Relaxed structures: Pm-3m YPt3(111) on P63/mmc Ru(0001)

3 cells of YPt3(111) on 13 of Ru(0001), with [11-2] along [7-5-20]; the film is strained by −2.8% and −2.8% in the plane and +2.4% along its normal. The learned potential PET-MAD placed the film on the substrate, for up to three pairs of terminations. DFT then relaxed up to 6 Å on each side of the interface, with the rest of the substrate held and the rest of the film rigid, and the same atoms of each slab alone.

The interface (45 Pt, 78 Ru and 15 Y atoms), relaxed in r2SCAN+rVV10:
138
Lattice="-2.6992 9.3502 0 -6.7479 -7.0126 0 0 0 36" pbc="T T F"
Ru -6.747 -5.455 6.517
Ru -5.397 -3.118 6.517
Ru -6.747 -0.78 6.517
Ru -4.048 -0.78 6.517
Ru -1.349 -0.78 6.517
Ru -8.097 1.557 6.517
Ru -5.397 1.557 6.517
Ru -2.698 1.557 6.517
Ru -6.747 3.895 6.517
Ru -4.048 3.895 6.517
Ru -1.349 3.895 6.517
Ru -5.397 6.232 6.517
Ru -2.698 6.232 6.517
Ru -6.748 -3.896 8.569
Ru -4.049 -3.896 8.569
Ru -8.097 -1.558 8.569
Ru -5.398 -1.558 8.569
Ru -2.699 -1.558 8.569
Ru -6.748 0.78 8.569
Ru -4.049 0.78 8.569
Ru -1.349 0.78 8.569
Ru -8.097 3.117 8.569
Ru -5.398 3.117 8.569
Ru -2.699 3.117 8.569
Ru -4.049 5.455 8.569
Ru -2.699 7.792 8.569
Ru -6.749 -5.455 10.721
Ru -5.399 -3.118 10.721
Ru -6.749 -0.78 10.721
Ru -4.049 -0.78 10.721
Ru -1.35 -0.78 10.721
Ru -8.098 1.557 10.721
Ru -5.399 1.557 10.721
Ru -2.7 1.557 10.721
Ru -6.749 3.895 10.721
Ru -4.049 3.895 10.721
Ru -1.35 3.895 10.721
Ru -5.399 6.232 10.721
Ru -2.7 6.232 10.721
Ru -6.75 -3.885 12.872
Ru -4.052 -3.88 12.873
Ru -8.105 -1.552 12.874
Ru -5.406 -1.547 12.879
Ru -2.697 -1.541 12.866
Ru -6.751 0.785 12.882
Ru -4.044 0.791 12.88
Ru -1.346 0.786 12.874
Ru -8.094 3.128 12.879
Ru -5.404 3.133 12.883
Ru -2.7 3.124 12.879
Ru -4.058 5.464 12.864
Ru -2.698 7.797 12.863
Ru -6.729 -5.44 14.991
Ru -5.421 -3.107 14.988
Ru -6.757 -0.79 15.016
Ru -4.055 -0.773 14.983
Ru -1.338 -0.775 14.978
Ru -8.092 1.559 14.988
Ru -5.396 1.559 14.979
Ru -2.688 1.559 15.016
Ru -6.758 3.908 15.018
Ru -4.054 3.895 14.987
Ru -1.346 3.874 14.994
Ru -5.407 6.244 14.98
Ru -2.708 6.223 14.979
Ru -4.081 -3.794 17.037
Ru -8.165 -1.629 17.036
Ru -2.694 -1.542 17.015
Ru -6.729 0.809 17.036
Ru -4.077 0.781 17.039
Ru -1.252 0.765 17.031
Ru -5.379 3.096 17.033
Ru -4.062 5.456 17.023
Ru -2.687 7.787 17.023
Ru -6.74 -3.896 17.094
Ru -5.408 -1.494 17.101
Ru -8.04 3.086 17.109
Ru -2.751 3.092 17.103
Pt -6.367 -5.442 19.419
Pt -5.592 -2.803 19.416
Pt -4.973 -0.005 19.439
Pt -6.949 1.969 19.447
Pt -4.256 2.691 19.445
Pt -1.514 3.557 19.417
Pt -2.878 -2.014 19.544
Y -7.617 -0.731 19.648
Y -2.299 0.763 19.646
Y -6.255 4.624 19.648
Pt -3.557 5.504 19.554
Pt -2.977 8.174 19.561
Pt -5.181 -4.29 21.947
Pt -7.184 -2.355 21.948
Y -4.499 -1.569 21.913
Pt -1.113 1.954 21.945
Y -8.542 2.341 21.92
Y -3.136 3.886 21.917
Pt -1.796 -0.781 21.998
Pt -6.506 0.392 21.968
Pt -3.831 1.166 21.965
Pt -5.84 3.099 21.968
Pt -5.164 5.837 21.996
Pt -2.466 6.619 21.998
Y -6.743 -3.901 24.365
Pt -4.043 -3.123 24.364
Pt -6.067 -1.174 24.366
Pt -3.37 -0.395 24.365
Pt -0.669 0.385 24.366
Pt -8.092 0.773 24.364
Y -5.394 1.553 24.365
Pt -2.694 2.331 24.364
Pt -7.419 3.501 24.365
Pt -4.717 4.281 24.366
Pt -2.02 5.059 24.365
Y -4.044 7.008 24.365
Y -7.641 -0.783 26.742
Y -2.242 0.775 26.742
Y -6.291 4.671 26.742
Pt -6.287 -5.476 26.771
Pt -5.606 -2.718 26.772
Pt -2.936 -1.947 26.771
Pt -4.937 -0.022 26.771
Pt -6.985 1.948 26.771
Pt -4.256 2.736 26.772
Pt -1.587 3.507 26.771
Pt -3.587 5.433 26.771
Pt -2.906 8.19 26.772
Pt -5.158 -4.293 29.112
Pt -7.196 -2.33 29.111
Pt -1.798 -0.772 29.111
Pt -6.525 0.38 29.115
Pt -3.808 1.161 29.112
Pt -1.127 1.938 29.115
Pt -5.846 3.124 29.111
Pt -5.175 5.834 29.115
Pt -2.459 6.615 29.112
Y -4.496 -1.562 29.475
Y -8.545 2.334 29.475
Y -3.146 3.892 29.475

The strained slab of Pm-3m YPt3(111) alone (45 Pt and 15 Y atoms), relaxed in r2SCAN+rVV10:
60
Lattice="-2.6992 9.3502 0 -6.7479 -7.0126 0 0 0 24" pbc="T T F"
Y -7.646 -0.778 6.951
Y -2.248 0.78 6.951
Y -6.296 4.676 6.951
Pt -2.926 -1.946 7.246
Pt -6.975 1.95 7.246
Pt -1.576 3.508 7.246
Pt -6.29 -5.471 7.258
Pt -5.608 -2.714 7.258
Pt -4.941 -0.017 7.258
Pt -4.258 2.74 7.258
Pt -3.591 5.437 7.258
Pt -2.909 8.194 7.258
Pt -5.154 -4.29 9.58
Pt -7.199 -2.321 9.581
Y -4.495 -1.558 9.607
Pt -1.801 -0.763 9.581
Pt -6.532 0.378 9.58
Pt -3.804 1.165 9.58
Pt -1.133 1.936 9.58
Y -8.543 2.338 9.607
Pt -5.85 3.133 9.581
Y -3.145 3.896 9.607
Pt -5.182 5.832 9.58
Pt -2.454 6.619 9.58
Y -6.744 -3.896 12
Pt -4.043 -3.118 11.999
Pt -6.067 -1.168 12.001
Pt -3.37 -0.389 12.001
Pt -0.669 0.39 12.001
Pt -8.092 0.778 11.999
Y -5.394 1.559 12
Pt -2.694 2.336 11.999
Pt -7.419 3.507 12.001
Pt -4.717 4.286 12.001
Pt -2.021 5.065 12.001
Y -4.044 7.013 12
Pt -6.287 -5.471 14.407
Pt -5.606 -2.713 14.407
Pt -2.936 -1.942 14.407
Y -7.641 -0.778 14.378
Pt -4.937 -0.016 14.407
Y -2.243 0.78 14.378
Pt -6.985 1.954 14.407
Pt -4.256 2.741 14.407
Pt -1.587 3.512 14.407
Y -6.291 4.676 14.378
Pt -3.588 5.438 14.407
Pt -2.907 8.196 14.407
Pt -5.158 -4.288 16.748
Pt -7.196 -2.325 16.747
Pt -1.798 -0.766 16.747
Pt -3.808 1.166 16.748
Pt -5.847 3.129 16.747
Pt -2.459 6.621 16.748
Pt -6.525 0.385 16.75
Pt -1.127 1.944 16.75
Pt -5.176 5.84 16.75
Y -4.496 -1.557 17.11
Y -8.545 2.339 17.11
Y -3.147 3.897 17.11
